BaGaN (P4/nmm)

This crystal was modelled from SrGaN (P4/nmm; itself a constructed crystal) by replacing Sr by Ba.

How was it computed?
We optimised the atoms and lattice with plane-wave PBEsol in our DFT code, keeping the symmetry. For comparison we relaxed it with the machine-learned potential MACE-MPA-0.

Computing times, on virtual CPUs of a shared AMD EPYC server
Method | k-points | One run
PBEsol (our DFT code) | 10×10×5 | 31 s on 1 CPU
r2SCAN (our DFT code) | 10×10×5 | 46 s on 1 CPU
HSE06 (our DFT code) | 10×10×5 | 60 s on 6 CPUs
HISS (our DFT code) | 6×6×3 | 41 s on 2 CPUs
MACE-MPA-0 | n/a | under 1 s on 1 CPU
One run is the wall time to compute the 6-atom cell from scratch, at fixed geometry with those k-points, plus any analysis of its bands, orbitals and charges, which differs between methods.

A machine-learned potential finds that this structure, once disturbed, distorts and gains at least 41 meV per atom. The plasma energy is the unscreened one, from the bands' slopes on the Fermi surface, which was sampled on a fine grid of its own, and not on the k-mesh. It is not the plasmon's energy, which is shifted by transitions between bands. Among metals that have been measured, Drude fits to optical data mostly come within 10% of such values for simple and noble metals. They are up to about 40% lower for transition metals and their compounds, and lower still for strongly correlated ones. The mean over directions is a root mean square, and can be far from the value in any one direction: here the values in the basal plane and along c differ by a factor of up to 2.1. The product ρλ of resistivity and mean free path follows from the Fermi surface alone, which was sampled on a fine grid of its own, and not on the k-mesh. It assumes one mean free path λ for all electrons, and gives neither ρ nor λ by itself. The smaller it is, the less resistivity a thin film's or wire's surfaces add. As a guide to real films it is rough: among metals that have been measured, fits to resistivity against thickness match it for some, and are larger for most, at times tenfold. The mean over directions is a harmonic one.

Where are the atoms?
The crystal is tetragonal (P4/nmm). Its primitive cell in fractional coordinates:
a, b, c = 3.944, 3.944, 8.096 Å; α, β, γ = 90°, 90°, 90°
N 0.5 0 0.8029
N 0 0.5 0.1971
Ga 0.5 0 0.5748
Ga 0 0.5 0.4252
Ba 0.5 0 0.1598
Ba 0 0.5 0.8402

What does the calculation predict?
Property | Method and value
Formation energy (eV/atom) | PBEsol gives −0.526, MACE-MPA-0 gives −0.486
Volume per atom (Å³) | PBEsol gives 20.99, MACE-MPA-0 gives 22.72
Drude plasma energy (mean over directions), in eV | PBEsol gives 2.26
Resistivity times mean free path, ρλ (mean over directions), in 10⁻¹⁶ Ω m² | PBEsol gives 41.3

It has no band gap in PBEsol, and the states at the Fermi level are mainly N p and Ga p. It has none in HSE06 either. Local-orbital PBEsol in the program SIESTA disagrees on the formation energy, giving −0.715 eV/atom.

What is known of its stability?
At 0 K, PBEsol finds it unstable against strain.